Relaxed structures from a DFT study of interstitial H near the interface of SiO2 on Si(110)

They can include metastable forms and reference structures, such as a clean host or a free molecule. Learned potentials proposed many of the starting structures, and made any amorphous part.

A periodic cell (H7O73Si152, charge -1), relaxed in r2SCAN:
232
Lattice="10.8886 0 0 0 11.5491 0 -0.1241 0.8352 31.0585" pbc="T T T"
Si 1.532 4.109 0.528
Si 1.495 0.316 0.625
Si 7.935 2.148 0.639
Si 2.886 6.045 0.676
Si 7.962 6.078 0.656
Si 1.449 7.884 0.669
Si 2.712 9.862 0.703
Si 2.898 2.204 0.755
Si 8.081 9.927 0.823
Si 6.64 0.205 0.864
Si 6.681 4.124 0.858
Si 6.701 8.038 0.87
Si 9.512 2.207 2.435
Si 0.048 4.11 2.43
Si 0.005 0.294 2.5
Si 9.537 6.033 2.453
Si 0.021 7.943 2.553
Si 9.567 9.881 2.613
Si 5.251 0.25 2.717
Si 4.08 6.041 2.704
Si 3.954 9.869 2.699
H 7.83 0.283 2.765
Si 4.016 2.223 2.788
Si 5.402 4.114 2.789
Si 5.383 8 2.779
Si 6.974 0.277 4.256
Si 1.296 0.282 4.505
Si 8.218 2.249 4.456
Si 1.292 4.131 4.478
Si 8.187 6.047 4.454
Si 1.305 7.956 4.544
Si 8.213 9.865 4.547
Si 2.635 2.21 4.637
Si 6.837 4.133 4.612
Si 2.664 6.043 4.568
Si 6.832 7.971 4.605
Si 2.631 9.893 4.604
Si 5.528 0.276 6.35
Si 9.501 2.21 6.433
Si 10.854 4.133 6.432
Si 9.494 6.051 6.429
Si 10.85 0.279 6.452
Si 4.096 2.161 6.486
Si 5.424 4.116 6.495
Si 4.067 6.044 6.468
Si 5.421 7.979 6.491
Si 10.854 7.966 6.478
Si 4.092 9.939 6.465
Si 9.505 9.895 6.495
Si 1.352 0.275 8.368
Si 6.753 0.277 8.363
Si 2.717 2.199 8.387
Si 8.131 2.191 8.357
Si 1.349 4.124 8.352
Si 6.779 4.121 8.409
Si 2.708 6.049 8.389
Si 8.129 6.052 8.359
Si 1.355 7.976 8.388
Si 6.775 7.98 8.416
Si 2.721 9.902 8.386
Si 8.127 9.91 8.401
Si 4.058 2.195 10.321
Si 9.504 2.195 10.272
Si -0.025 4.126 10.272
Si 5.418 4.122 10.328
Si 4.065 6.051 10.314
Si 9.505 6.055 10.274
Si -0.015 7.977 10.312
Si 5.422 7.979 10.346
Si 4.061 9.903 10.332
Si 9.509 9.898 10.307
Si -0.017 11.822 10.294
Si 5.428 11.824 10.308
Si 2.683 2.197 12.231
Si 8.145 2.193 12.199
Si 1.331 4.131 12.203
Si 6.79 4.125 12.238
Si 2.7 6.054 12.228
Si 8.148 6.055 12.203
Si 8.16 9.899 12.236
Si 1.331 11.815 12.233
Si 6.787 11.811 12.228
Si 1.337 7.978 12.254
Si 6.788 7.985 12.273
Si 2.703 9.901 12.265
Si 4.07 2.181 14.127
Si 9.52 2.191 14.102
Si -0.025 4.123 14.127
Si 4.083 6.068 14.136
Si 9.501 6.06 14.125
Si 5.423 11.82 14.147
Si 5.413 4.112 14.153
Si -0.018 7.976 14.193
Si 5.419 7.994 14.209
Si 4.039 9.904 14.221
Si 9.499 9.891 14.173
Si -0.02 11.815 14.165
Si 8.21 2.199 16.034
Si 1.457 4.105 15.962
Si 2.716 6.064 16.034
Si 8.075 6.051 15.994
Si 2.771 2.164 16.071
Si 6.784 4.094 16.062
Si 8.08 9.905 16.059
Si 1.324 11.847 16.109
Si 6.782 11.853 16.063
Si 1.301 7.967 16.161
Si 6.705 7.988 16.195
Si 2.673 9.897 16.178
Si 9.5 5.937 17.817
Si 9.63 2.328 17.936
Si 0.172 4.19 17.862
Si 4.119 2.18 18.017
Si 5.454 4.11 18.017
Si 4.027 5.983 17.974
Si 10.681 7.96 18.012
Si 9.416 9.961 17.962
Si -0.049 11.82 18.044
Si 5.458 11.796 18.007
Si 5.284 7.936 18.161
Si 3.99 9.974 18.166
O 8.59 2.76 19.149
O 8.592 5.515 19.141
H 3.217 2.191 19.209
O 0.994 4.333 19.304
O 3.091 5.941 19.33
O 6.427 11.707 19.341
O 6.367 4.134 19.403
O 8.534 10.087 19.36
O 0.856 11.608 19.408
O 6.092 7.662 19.595
O 3.13 10.286 19.555
Si 7.953 4.14 19.72
Si 1.897 5.328 20.218
Si 0.277 7.921 20.299
Si 7.431 10.843 20.261
Si 1.764 10.66 20.362
O 1.028 6.561 20.798
O 1.058 9.265 20.765
H 9.841 7.945 20.948
Si 6.107 8.177 21.121
O 6.659 9.699 21.107
O 8.28 4.126 21.278
O 8.091 11.884 21.307
O 2.494 4.508 21.465
O 1.953 11.463 21.742
O 4.623 8.214 21.786
O 6.979 7.196 22.094
O 3.1 2.099 22.382
O 4.951 3.982 22.366
Si 3.355 3.689 22.531
Si 8.729 4.598 22.736
Si 7.703 0.832 22.797
O 6.61 2.014 22.793
O 9.189 6.158 22.805
Si 2.085 0.976 22.951
O 9.971 3.716 23.244
Si 8.101 7.268 23.282
O 0.71 1.688 23.431
Si 6.083 3.414 23.393
Si 4.444 8.332 23.394
O 8.416 8.863 23.438
O 9.034 1.274 23.569
O 7.37 4.374 23.612
O 7.015 11.163 23.573
O 3.202 9.275 23.766
Si 10.214 2.289 23.976
O 4.124 6.856 24.001
O 5.821 8.92 24.029
O 2.932 4.056 24.06
Si 7.229 9.708 24.196
O 2.684 11.768 24.254
O 0.78 10.069 24.605
H 0.348 9.218 24.7
O 5.336 3.268 24.833
O 7.831 6.85 24.844
Si 2.378 10.257 24.761
Si 3.888 3.794 25.355
Si 3.613 6.697 25.537
O 10.127 2.536 25.58
O 2.01 6.966 25.624
O 7.603 9.914 25.752
O 10.298 7.167 25.904
O 9.088 4.888 26.124
O 4.001 5.231 26.103
Si 8.82 6.482 26.082
H 6.718 0.707 26.281
O 3.245 2.678 26.308
O 2.852 10.008 26.293
O 4.375 7.847 26.364
Si 0.814 7.025 26.711
Si 9.463 3.44 26.752
Si 6.781 10.884 26.78
O 5.302 10.291 26.926
Si 4.076 9.278 27.064
O 8.121 2.805 27.404
O 8.155 7.048 27.435
O 1.368 1.291 27.585
O 0.89 5.724 27.633
Si 2.647 2.262 27.743
O 1.023 8.281 27.69
O 10.475 3.576 28.01
O 7.478 10.838 28.233
O 9.859 12.005 28.346
O 2.175 3.611 28.512
O 9.691 9.404 28.49
O 3.747 1.465 28.622
Si 0.798 4.455 28.611
O 3.873 8.907 28.626
O 7.375 4.961 28.687
O 5.907 2.86 28.831
Si 7.435 3.361 28.772
Si 7.423 6.557 28.789
O 5.917 7.158 28.846
Si 0.534 12.105 28.759
Si 0.361 9.16 28.86
O 1.112 10.596 28.918
Si 8.931 10.781 28.892
Si 4.773 8 29.635
Si 4.82 2.038 29.696
O 8.286 2.921 30.086
O 0.561 4.897 30.144
O 8.293 6.979 30.098
O 0.66 1.316 30.182
O 0.475 8.482 30.316
O 3.777 6.991 30.419
O 5.581 0.887 30.517
O 8.853 10.856 30.492
O 5.526 8.997 30.65
H 3.549 10.712 30.634
O 4.009 3.008 30.707
H 5.594 5.029 30.786

A periodic cell (H7O73Si152, charge -1), relaxed in r2SCAN:
232
Lattice="10.8886 0 0 0 11.5491 0 -0.1241 0.8352 31.0585" pbc="T T T"
Si 1.552 0.324 0.604
Si 7.952 2.138 0.63
Si 1.52 4.113 0.553
Si 2.856 6.06 0.68
Si 7.977 6.072 0.658
Si 1.42 7.909 0.706
Si 2.744 9.859 0.706
Si 6.66 0.188 0.821
Si 2.924 2.224 0.755
Si 8.058 9.889 0.755
Si 6.702 4.117 0.86
Si 6.689 8.009 0.86
Si 9.523 2.205 2.436
Si 0.018 4.145 2.436
Si 0.076 0.349 2.472
Si 9.559 6.099 2.451
Si 10.824 8.091 2.548
Si 9.371 10.17 2.623
Si 4.077 6.041 2.694
Si 4.007 9.889 2.697
H 8.347 11.591 2.689
Si 5.375 0.24 2.757
Si 4.071 2.196 2.781
Si 5.41 4.118 2.784
Si 5.391 7.992 2.784
Si 8.196 2.189 4.442
Si 8.2 6.037 4.444
Si 1.315 0.286 4.498
Si 1.297 4.139 4.46
Si 1.286 7.973 4.492
Si 6.837 0.264 4.567
Si 2.649 2.216 4.611
Si 6.851 4.115 4.6
Si 2.654 6.061 4.552
Si 6.823 7.944 4.62
Si 2.641 9.892 4.58
Si 8.152 9.872 4.606
Si 10.854 0.271 6.439
Si 9.503 2.2 6.412
Si 10.859 4.125 6.417
Si 9.505 6.049 6.418
Si 5.426 0.283 6.467
Si 4.06 2.206 6.494
Si 5.434 4.125 6.488
Si 4.052 6.037 6.462
Si -0.019 7.964 6.457
Si 5.415 7.96 6.5
Si 4.06 9.901 6.469
Si 9.513 9.883 6.502
Si 8.139 2.195 8.346
Si 1.342 0.269 8.366
Si 6.77 0.274 8.396
Si 2.697 2.2 8.402
Si 1.333 4.121 8.354
Si 6.781 4.122 8.406
Si 2.702 6.038 8.388
Si 8.137 6.05 8.352
Si 1.347 7.965 8.382
Si 6.775 7.972 8.419
Si 2.707 9.892 8.398
Si 8.135 9.899 8.406
Si 4.055 2.195 10.324
Si 9.501 2.192 10.27
Si -0.032 4.123 10.276
Si 5.419 4.12 10.326
Si 4.061 6.045 10.312
Si 9.5 6.052 10.275
Si -0.017 7.971 10.31
Si 5.421 7.972 10.348
Si 4.057 9.894 10.335
Si 9.507 9.893 10.316
Si -0.022 11.817 10.294
Si 5.419 11.819 10.321
Si 2.68 2.194 12.233
Si 8.141 2.189 12.197
Si 1.328 4.128 12.204
Si 6.786 4.121 12.238
Si 2.697 6.049 12.228
Si 8.145 6.051 12.204
Si 8.157 9.892 12.241
Si 1.328 11.812 12.232
Si 6.785 11.807 12.234
Si 1.334 7.973 12.254
Si 6.783 7.98 12.276
Si 2.699 9.896 12.267
Si 4.066 2.178 14.13
Si 9.518 2.187 14.1
Si -0.027 4.119 14.128
Si 4.08 6.063 14.135
Si 9.498 6.056 14.124
Si 5.41 4.108 14.154
Si -0.021 7.972 14.193
Si 5.415 7.989 14.211
Si 4.035 9.899 14.222
Si 9.497 9.887 14.176
Si -0.023 11.811 14.165
Si 5.418 11.817 14.15
Si 8.207 2.195 16.033
Si 1.455 4.101 15.963
Si 8.072 6.048 15.993
Si 2.714 6.06 16.033
Si 2.769 2.16 16.074
Si 6.781 4.091 16.062
Si 8.077 9.901 16.06
Si 1.321 11.843 16.109
Si 6.78 11.849 16.063
Si 1.3 7.963 16.161
Si 6.703 7.984 16.195
Si 2.67 9.894 16.179
Si 9.498 5.934 17.815
Si 9.628 2.325 17.934
Si 0.17 4.187 17.863
Si 4.117 2.176 18.02
Si 5.451 4.106 18.017
Si 4.025 5.981 17.972
Si 10.681 7.957 18.011
Si 9.415 9.956 17.962
Si -0.052 11.817 18.044
Si 5.457 11.793 18.008
Si 5.284 7.933 18.161
Si 3.99 9.97 18.166
O 8.585 2.758 19.145
O 8.588 5.513 19.137
H 3.216 2.184 19.213
O 0.993 4.331 19.304
O 3.087 5.943 19.325
O 6.429 11.704 19.339
O 6.364 4.132 19.403
O 8.534 10.079 19.36
O 0.856 11.605 19.406
O 6.092 7.658 19.594
O 3.128 10.283 19.554
Si 7.95 4.139 19.718
Si 1.896 5.327 20.216
Si 0.276 7.919 20.298
Si 7.432 10.839 20.261
Si 1.763 10.658 20.36
O 1.026 6.559 20.798
O 1.056 9.264 20.764
H 9.839 7.943 20.944
Si 6.106 8.174 21.121
O 6.657 9.696 21.106
O 8.281 4.126 21.274
O 8.098 11.879 21.304
O 2.498 4.507 21.46
O 1.955 11.463 21.738
O 4.621 8.21 21.783
O 6.978 7.193 22.093
O 3.104 2.098 22.373
O 4.957 3.981 22.358
Si 3.361 3.688 22.525
Si 8.733 4.6 22.731
Si 7.709 0.832 22.793
O 6.619 2.017 22.781
O 9.192 6.16 22.798
Si 2.088 0.977 22.945
O 9.975 3.716 23.235
Si 8.104 7.269 23.278
O 0.715 1.691 23.424
Si 6.089 3.414 23.385
Si 4.44 8.331 23.391
O 8.414 8.865 23.427
O 9.039 1.274 23.568
O 7.375 4.376 23.609
O 7.014 11.165 23.567
O 3.198 9.275 23.761
Si 10.219 2.292 23.971
O 4.119 6.855 23.995
O 5.818 8.921 24.022
O 2.94 4.054 24.053
Si 7.227 9.708 24.186
O 2.689 11.77 24.247
O 0.782 10.077 24.609
H 0.342 9.234 24.735
O 5.343 3.261 24.824
O 7.841 6.854 24.841
Si 2.381 10.26 24.759
Si 3.897 3.791 25.347
Si 3.612 6.69 25.532
O 10.136 2.544 25.574
O 2.008 6.94 25.627
O 7.604 9.911 25.742
O 10.298 7.186 25.923
O 9.1 4.897 26.125
O 4.015 5.227 26.095
Si 8.822 6.491 26.088
O 3.253 2.675 26.299
O 2.862 10.013 26.288
H 6.713 12.25 26.282
O 4.372 7.843 26.356
Si 9.471 3.446 26.748
Si 0.819 7.027 26.722
Si 6.785 10.875 26.776
O 5.31 10.278 26.935
Si 4.077 9.272 27.063
O 8.128 2.805 27.394
O 8.136 7.048 27.433
O 1.368 1.301 27.572
Si 2.644 2.274 27.733
O 0.865 5.736 27.657
O 1.071 8.281 27.692
O 10.475 3.574 28.012
O 7.497 10.824 28.221
O 9.872 12.002 28.348
O 9.733 9.396 28.437
O 2.176 3.628 28.492
O 3.737 1.487 28.627
Si 0.793 4.456 28.621
O 3.866 8.895 28.62
O 7.375 4.954 28.683
O 5.929 2.835 28.832
Si 7.45 3.356 28.768
Si 7.412 6.55 28.789
Si 0.549 12.109 28.754
O 5.9 7.136 28.853
Si 0.397 9.164 28.854
O 1.139 10.605 28.905
Si 8.959 10.755 28.862
Si 4.746 7.975 29.634
Si 4.803 2.073 29.697
O 8.309 2.922 30.079
O 8.29 6.976 30.092
O 0.686 1.32 30.176
O 0.561 4.873 30.16
O 0.487 8.509 30.32
O 3.734 6.974 30.405
O 8.881 10.781 30.463
O 5.504 0.911 30.557
H 3.567 10.683 30.627
O 4.013 3.088 30.678
O 5.489 8.963 30.663
H 5.619 5.035 30.786

A periodic cell (H7O73Si152, charge -1), relaxed in r2SCAN:
232
Lattice="10.8886 0 0 0 11.5491 0 -0.1241 0.8352 31.0585" pbc="T T T"
Si 1.539 4.106 0.529
Si 1.52 0.309 0.603
Si 7.94 2.174 0.603
Si 7.962 6.076 0.647
Si 2.884 6.046 0.688
Si 1.442 7.893 0.681
Si 2.734 9.857 0.694
Si 6.64 0.22 0.837
Si 2.916 2.202 0.758
Si 8.078 9.93 0.817
Si 6.668 4.132 0.855
Si 6.7 8.038 0.867
Si 9.54 2.221 2.354
Si 0.039 4.133 2.412
Si 0.026 0.31 2.466
Si 9.518 6.043 2.459
Si 10.876 7.965 2.551
Si 9.549 9.924 2.625
Si 5.325 0.243 2.75
Si 4.092 6.019 2.705
Si 3.988 9.871 2.686
Si 4.058 2.217 2.78
Si 5.442 4.105 2.823
Si 5.386 7.983 2.781
H 9.354 0.586 4.444
Si 1.284 0.294 4.499
Si 8.392 1.906 4.45
Si 1.284 4.126 4.47
Si 8.162 5.985 4.456
Si 1.3 7.966 4.529
Si 8.165 9.892 4.549
Si 6.758 0.224 4.581
Si 2.64 2.206 4.61
Si 6.937 3.973 4.596
Si 2.657 6.041 4.555
Si 6.846 7.941 4.595
Si 2.63 9.906 4.576
Si 5.464 4.11 6.444
Si 10.853 4.148 6.437
Si 9.49 6.06 6.414
Si 5.391 0.267 6.484
Si 10.852 0.293 6.452
Si 4.056 2.213 6.49
Si 9.52 2.226 6.492
Si 4.069 6.023 6.454
Si 5.423 7.958 6.477
Si 10.845 7.979 6.466
Si 4.043 9.883 6.475
Si 9.502 9.915 6.476
Si 1.347 0.265 8.37
Si 6.77 0.279 8.393
Si 2.696 2.201 8.402
Si 8.127 2.215 8.38
Si 1.343 4.132 8.356
Si 6.764 4.13 8.401
Si 2.713 6.047 8.382
Si 8.128 6.053 8.35
Si 1.34 7.964 8.386
Si 6.767 7.975 8.411
Si 2.7 9.886 8.411
Si 8.131 9.9 8.389
Si 4.053 2.202 10.323
Si 9.499 2.194 10.29
Si -0.034 4.128 10.275
Si 5.413 4.129 10.325
Si 4.058 6.056 10.315
Si 9.494 6.053 10.274
Si -0.023 7.971 10.313
Si 5.423 7.976 10.348
Si 4.059 9.894 10.34
Si 9.505 9.896 10.303
Si -0.022 11.819 10.296
Si 5.414 11.824 10.318
Si 2.676 2.198 12.231
Si 8.141 2.193 12.212
Si 1.325 4.132 12.204
Si 6.784 4.124 12.238
Si 2.693 6.055 12.229
Si 8.143 6.053 12.205
Si 8.157 9.897 12.232
Si 1.324 11.815 12.234
Si 6.784 11.811 12.231
Si 1.329 7.977 12.255
Si 6.786 7.983 12.275
Si 2.696 9.899 12.269
Si 4.064 2.182 14.128
Si 9.517 2.191 14.112
Si -0.028 4.122 14.131
Si 4.078 6.068 14.135
Si 9.497 6.059 14.125
Si 5.416 11.82 14.148
Si 5.408 4.112 14.153
Si -0.024 7.976 14.194
Si 5.415 7.993 14.209
Si 4.034 9.902 14.222
Si 9.495 9.891 14.171
Si -0.024 11.815 14.169
Si 8.206 2.198 16.041
Si 1.454 4.104 15.964
Si 2.713 6.064 16.034
Si 8.072 6.05 15.994
Si 2.767 2.162 16.072
Si 6.78 4.093 16.062
Si 8.077 9.904 16.058
Si 1.32 11.846 16.112
Si 6.779 11.852 16.062
Si 1.298 7.966 16.161
Si 6.703 7.987 16.194
Si 2.669 9.896 16.179
Si 9.498 5.936 17.815
Si 9.627 2.327 17.94
Si 0.17 4.189 17.864
Si 4.116 2.179 18.017
Si 5.451 4.109 18.017
Si 4.025 5.983 17.972
Si 10.68 7.959 18.013
Si 9.414 9.959 17.961
Si -0.051 11.819 18.047
Si 5.455 11.795 18.006
Si 5.283 7.936 18.159
Si 3.989 9.972 18.164
O 8.588 5.516 19.138
H 3.214 2.187 19.21
O 8.589 2.76 19.155
O 0.993 4.332 19.306
O 3.089 5.944 19.328
O 6.426 11.708 19.338
O 6.364 4.132 19.403
O 8.531 10.084 19.358
O 0.854 11.606 19.411
O 6.092 7.663 19.594
O 3.128 10.282 19.554
Si 7.949 4.141 19.719
Si 1.897 5.328 20.218
Si 0.276 7.92 20.299
Si 7.429 10.843 20.259
Si 1.765 10.658 20.361
O 1.027 6.56 20.8
O 1.056 9.264 20.768
H 9.841 7.944 20.947
Si 6.106 8.179 21.12
O 6.656 9.701 21.107
O 8.277 4.133 21.277
O 8.092 11.884 21.304
O 2.498 4.508 21.463
O 1.961 11.462 21.74
O 4.623 8.214 21.787
O 6.98 7.199 22.092
O 3.11 2.099 22.376
O 4.958 3.985 22.363
Si 3.362 3.689 22.527
Si 8.734 4.603 22.732
Si 7.708 0.834 22.794
O 6.617 2.018 22.789
O 9.193 6.164 22.803
Si 2.092 0.978 22.945
O 9.978 3.72 23.233
Si 8.103 7.272 23.278
O 0.718 1.693 23.419
Si 6.09 3.418 23.39
Si 4.444 8.335 23.395
O 8.417 8.867 23.436
O 9.041 1.278 23.562
O 7.378 4.377 23.613
O 7.019 11.168 23.574
O 3.202 9.277 23.766
Si 10.221 2.294 23.965
O 4.125 6.858 24.001
O 5.821 8.925 24.028
O 2.939 4.054 24.057
Si 7.231 9.712 24.194
O 2.688 11.773 24.251
O 0.782 10.077 24.607
H 0.35 9.224 24.694
O 5.346 3.272 24.83
O 7.83 6.854 24.839
Si 2.381 10.262 24.76
Si 3.896 3.794 25.351
Si 3.612 6.697 25.536
O 10.139 2.542 25.569
O 2.009 6.963 25.624
O 7.606 9.915 25.751
O 10.295 7.173 25.903
O 9.093 4.892 26.114
O 4.001 5.231 26.101
Si 8.818 6.485 26.077
H 6.716 0.707 26.279
O 3.263 2.67 26.301
O 2.856 10.014 26.291
O 4.373 7.847 26.363
Si 9.467 3.443 26.739
Si 0.811 7.026 26.71
Si 6.785 10.885 26.78
O 5.308 10.289 26.93
Si 4.077 9.28 27.063
O 8.117 2.805 27.374
O 8.147 7.043 27.43
O 1.368 1.285 27.556
O 0.88 5.725 27.633
Si 2.645 2.256 27.728
O 1.023 8.281 27.688
O 10.468 3.575 28.006
O 7.483 10.845 28.234
O 9.866 12.007 28.34
O 2.173 3.608 28.489
O 9.694 9.406 28.499
O 3.731 1.457 28.624
Si 0.797 4.45 28.605
O 3.871 8.91 28.623
Si 7.424 3.353 28.74
O 7.35 4.952 28.668
Si 0.544 12.105 28.742
O 5.902 2.832 28.802
Si 7.411 6.549 28.78
O 5.907 7.153 28.844
Si 0.367 9.161 28.861
O 1.119 10.596 28.906
Si 8.937 10.787 28.892
Si 4.77 8.005 29.635
Si 4.804 2.048 29.685
O 8.272 2.905 30.05
O 0.573 4.883 30.142
O 8.29 6.963 30.086
O 0.69 1.323 30.157
O 0.485 8.487 30.318
O 3.769 7.011 30.427
O 5.549 0.897 30.536
O 8.856 10.874 30.493
O 5.538 9.004 30.638
H 3.563 10.668 30.62
O 4.012 3.038 30.686
H 5.586 5.041 30.78

A periodic cell (H7O73Si152, net moment 1 μB), relaxed in r2SCAN:
232
Lattice="10.8886 0 0 0 11.5491 0 -0.1241 0.8352 31.0585" pbc="T T T"
Si 1.53 4.105 0.517
Si 1.528 0.326 0.595
Si 7.94 2.166 0.624
Si 7.974 6.087 0.639
Si 2.919 2.214 0.749
Si 2.879 6.047 0.664
Si 1.458 7.902 0.66
Si 2.747 9.873 0.703
Si 6.65 0.213 0.848
Si 6.685 4.139 0.847
Si 8.107 9.934 0.812
Si 6.709 8.044 0.873
Si 9.517 2.205 2.427
Si 0.043 4.12 2.429
Si 9.533 6.045 2.447
Si 0.059 0.323 2.484
Si 0.034 7.946 2.549
Si 9.631 9.918 2.58
Si 4.061 6.035 2.691
Si 4.017 9.885 2.694
Si 5.348 0.271 2.768
Si 4.044 2.216 2.78
Si 5.4 4.121 2.773
Si 5.383 7.972 2.78
H 7.229 9.857 3.021
Si 8.196 2.21 4.447
Si 8.105 9.902 4.417
Si 1.31 0.287 4.507
Si 1.287 4.127 4.477
Si 8.2 6.03 4.457
Si 1.314 7.962 4.535
Si 6.801 0.318 4.593
Si 2.642 2.214 4.62
Si 6.833 4.123 4.59
Si 2.659 6.037 4.559
Si 6.808 7.923 4.619
Si 2.648 9.898 4.574
Si 10.844 0.269 6.436
Si 9.499 2.199 6.417
Si 10.851 4.125 6.428
Si 9.498 6.047 6.43
Si 5.419 0.285 6.493
Si 4.055 2.21 6.497
Si 5.437 4.123 6.49
Si 4.053 6.035 6.464
Si 5.416 7.96 6.508
Si 10.844 7.973 6.456
Si 4.059 9.899 6.468
Si 9.486 9.895 6.456
Si 1.333 0.268 8.366
Si 6.771 0.274 8.409
Si 2.691 2.198 8.406
Si 8.134 2.197 8.352
Si 1.331 4.122 8.359
Si 6.777 4.122 8.412
Si 2.694 6.045 8.384
Si 8.131 6.051 8.36
Si 1.335 7.974 8.38
Si 6.767 7.97 8.427
Si 2.702 9.896 8.398
Si 8.125 9.895 8.381
Si 4.048 2.195 10.328
Si 9.499 2.194 10.274
Si -0.034 4.125 10.281
Si 5.41 4.122 10.327
Si 4.052 6.049 10.312
Si 9.498 6.053 10.28
Si -0.021 7.972 10.312
Si 4.05 9.895 10.339
Si 9.503 9.892 10.297
Si -0.027 11.817 10.296
Si 5.41 11.82 10.328
Si 5.413 7.974 10.353
Si 2.674 2.195 12.236
Si 8.135 2.192 12.198
Si 1.325 4.129 12.209
Si 6.78 4.123 12.24
Si 2.693 6.051 12.231
Si 8.139 6.052 12.206
Si 8.152 9.893 12.229
Si 1.324 11.812 12.234
Si 6.782 11.808 12.236
Si 1.33 7.974 12.256
Si 6.779 7.982 12.278
Si 2.693 9.897 12.271
Si 4.064 2.179 14.131
Si 9.514 2.189 14.1
Si -0.032 4.12 14.131
Si 4.077 6.065 14.138
Si 9.494 6.056 14.125
Si 5.406 4.11 14.157
Si -0.026 7.973 14.193
Si 5.412 7.991 14.213
Si 4.032 9.9 14.224
Si 9.493 9.888 14.168
Si -0.028 11.812 14.166
Si 5.414 11.818 14.152
Si 8.204 2.196 16.032
Si 1.452 4.102 15.964
Si 8.069 6.048 15.993
Si 2.71 6.061 16.035
Si 2.764 2.16 16.073
Si 6.779 4.091 16.065
Si 8.075 9.901 16.055
Si 1.317 11.844 16.11
Si 6.779 11.85 16.063
Si 1.295 7.964 16.161
Si 6.702 7.984 16.196
Si 2.665 9.894 16.179
Si 9.496 5.935 17.815
Si 9.626 2.324 17.935
Si 0.168 4.187 17.866
Si 4.113 2.176 18.019
Si 5.447 4.106 18.022
Si 4.022 5.98 17.975
Si 10.678 7.957 18.014
Si 9.414 9.956 17.959
Si -0.054 11.816 18.048
Si 5.452 11.793 18.006
Si 5.28 7.933 18.162
Si 3.987 9.97 18.165
O 8.577 2.758 19.138
O 8.58 5.514 19.131
H 3.207 2.182 19.208
O 0.992 4.329 19.305
O 3.084 5.94 19.327
O 8.525 10.08 19.349
O 6.424 11.706 19.335
O 6.36 4.132 19.406
O 0.855 11.603 19.407
O 6.088 7.661 19.593
O 3.126 10.281 19.551
Si 7.947 4.139 19.716
Si 1.894 5.324 20.221
Si 0.275 7.919 20.302
Si 7.428 10.841 20.256
Si 1.764 10.657 20.363
O 1.022 6.557 20.799
O 1.057 9.262 20.766
H 9.836 7.946 20.944
Si 6.105 8.178 21.12
O 6.656 9.699 21.104
O 8.293 4.125 21.27
O 8.095 11.884 21.295
O 2.494 4.505 21.466
O 1.961 11.46 21.74
O 4.621 8.215 21.785
O 6.977 7.197 22.092
O 3.11 2.097 22.379
O 4.955 3.987 22.36
Si 3.361 3.687 22.529
Si 8.739 4.603 22.727
Si 7.708 0.837 22.784
O 6.618 2.021 22.777
O 9.195 6.164 22.796
Si 2.093 0.976 22.947
O 9.98 3.723 23.24
Si 8.104 7.271 23.274
O 0.718 1.691 23.419
Si 6.092 3.42 23.381
Si 4.445 8.336 23.393
O 8.417 8.866 23.432
O 9.04 1.279 23.556
O 7.379 4.381 23.602
O 7.018 11.17 23.562
O 3.2 9.273 23.769
Si 10.221 2.291 23.961
O 4.133 6.86 24.004
O 5.821 8.928 24.027
O 2.942 4.052 24.061
Si 7.231 9.715 24.185
O 2.685 11.771 24.257
H 0.359 9.208 24.64
O 0.781 10.069 24.62
O 5.353 3.273 24.827
O 7.838 6.851 24.838
Si 2.38 10.259 24.762
Si 3.907 3.798 25.349
Si 3.623 6.698 25.538
O 10.136 2.531 25.569
O 2.019 6.965 25.628
O 7.604 9.925 25.743
O 10.304 7.164 25.906
O 9.093 4.885 26.121
O 4.012 5.232 26.104
Si 8.826 6.48 26.072
H 6.7 0.719 26.26
O 3.279 2.679 26.314
O 2.857 10.011 26.296
O 4.381 7.845 26.375
Si 9.476 3.437 26.737
Si 0.821 7.027 26.709
Si 6.779 10.898 26.762
O 5.308 10.294 26.936
Si 4.081 9.281 27.063
O 8.137 2.802 27.401
O 8.158 7.04 27.429
O 1.388 1.295 27.571
O 0.897 5.73 27.642
Si 2.664 2.267 27.737
O 1.028 8.28 27.694
O 10.487 3.571 27.999
O 7.483 10.87 28.216
O 9.874 12.02 28.331
O 2.186 3.612 28.513
O 9.694 9.418 28.485
O 3.75 1.469 28.639
Si 0.806 4.451 28.6
O 3.881 8.914 28.631
O 7.377 4.955 28.703
Si 0.549 12.112 28.739
O 5.941 2.828 28.847
Si 7.459 3.356 28.767
Si 7.431 6.554 28.781
Si 0.365 9.171 28.849
O 5.928 7.158 28.86
O 1.122 10.604 28.911
Si 8.937 10.801 28.868
Si 4.782 8.007 29.634
Si 4.823 2.047 29.7
O 8.312 2.919 30.088
O 0.559 4.878 30.142
O 8.31 6.979 30.089
O 0.677 1.321 30.169
O 0.475 8.511 30.318
O 3.786 7.001 30.426
O 8.848 10.884 30.471
O 5.548 0.887 30.561
H 3.563 10.706 30.618
O 4.035 3.041 30.706
O 5.538 9.004 30.655
H 5.608 5.038 30.77
